Relaxed surfaces of CaYPd8B2 (P6/mmm)

Miller indices refer to the conventional cell with roughly a = 5.4 Å, c = 7.6 Å. A slab's termination, or an adsorbate's site, needn't be the most stable one. Unless it was free, the lattice is the bulk crystal's, which may come from another functional.

A (0001) slab (2 B, 1 Ca, 8 Pd and 1 Y atoms), relaxed in RPBE with the first 6 atoms held:
12
Lattice="5.5025 0 0 -2.7512 4.7653 0 0 0 20.5967" pbc="T T F"
Pd 2.751 0 6.436
Pd -1.376 2.383 6.436
Pd 1.376 2.383 6.436
Ca 0 0 7.881
B 2.751 1.588 7.881
B 0 3.177 7.881
Pd 2.751 0 9.431
Pd -1.376 2.383 9.431
Pd 1.376 2.383 9.431
Y 0 0 11.371
Pd 2.751 1.588 11.764
Pd 0 3.177 11.764

A (0001) slab (2 B, 1 Ca, 8 Pd and 1 Y atoms), relaxed in RPBE with the first 6 atoms held:
12
Lattice="5.5025 0 0 -2.7512 4.7653 0 0 0 20.5967" pbc="T T F"
Pd 2.751 1.588 6.392
Pd 0 3.177 6.392
Y 0 0 6.751
Pd 2.751 0 8.735
Pd -1.376 2.383 8.735
Pd 1.376 2.383 8.735
B 2.751 1.588 10.242
B 0 3.177 10.242
Ca 0 0 10.478
Pd 2.751 0 11.701
Pd -1.376 2.383 11.701
Pd 1.376 2.383 11.701

A (0001) slab with H added as an adsorbate (2 B, 1 Ca, 1 H, 8 Pd and 1 Y atoms), relaxed in RPBE with the first 6 atoms held:
13
Lattice="5.5025 0 0 -2.7512 4.7653 0 0 0 20.5967" pbc="T T F"
Pd 2.751 0 6.436
Pd -1.376 2.383 6.436
Pd 1.376 2.383 6.436
Ca 0 0 7.881
B 2.751 1.588 7.881
B 0 3.177 7.881
Pd 2.751 0 9.445
Pd -1.376 2.383 9.41
Pd 1.376 2.383 9.445
Y 0 0 11.391
Pd 2.854 1.648 11.782
Pd -0.102 3.118 11.782
H -1.376 2.383 12.779

A (0001) slab with H added as an adsorbate (2 B, 1 Ca, 1 H, 8 Pd and 1 Y atoms), relaxed in RPBE with the first 6 atoms held:
13
Lattice="5.5025 0 0 -2.7512 4.7653 0 0 0 20.5967" pbc="T T F"
Pd 2.751 0 6.436
Pd -1.376 2.383 6.436
Pd 1.376 2.383 6.436
Ca 0 0 7.881
B 2.751 1.588 7.881
B 0 3.177 7.881
Pd 2.744 0.018 9.424
Pd -1.38 2.398 9.409
Pd 1.373 2.402 9.467
Y -2.739 4.745 11.38
Pd 2.923 1.576 11.796
Pd -0.159 3.215 11.789
H 3.838 2.822 12.702

A (0001) slab with H added as an adsorbate (2 B, 1 Ca, 1 H, 8 Pd and 1 Y atoms), relaxed in RPBE with the first 6 atoms held:
13
Lattice="5.5025 0 0 -2.7512 4.7653 0 0 0 20.5967" pbc="T T F"
Pd 2.751 1.588 6.392
Pd 0 3.177 6.392
Y 0 0 6.751
Pd 2.751 0 8.735
Pd -1.376 2.383 8.735
Pd 1.376 2.383 8.735
B 2.752 1.589 10.215
B 0 3.177 10.183
Ca 0.001 0.001 10.455
Pd -1.351 2.397 11.688
Pd 1.353 2.397 11.688
Pd 0.001 4.739 11.688
H 0 3.177 12.809

A (0001) slab with H added as an adsorbate (2 B, 1 Ca, 1 H, 8 Pd and 1 Y atoms), relaxed in RPBE with the first 6 atoms held:
13
Lattice="5.5025 0 0 -2.7512 4.7653 0 0 0 20.5967" pbc="T T F"
Pd 2.751 0 6.436
Pd -1.376 2.383 6.436
Pd 1.376 2.383 6.436
Ca 0 0 7.881
B 2.751 1.588 7.881
B 0 3.177 7.881
Pd 2.751 0.001 9.428
Pd 1.376 2.382 9.428
Pd 4.126 2.382 9.428
Y 0 0 11.442
Pd 2.751 1.588 11.757
Pd 0 3.177 11.809
H 0 3.177 13.403
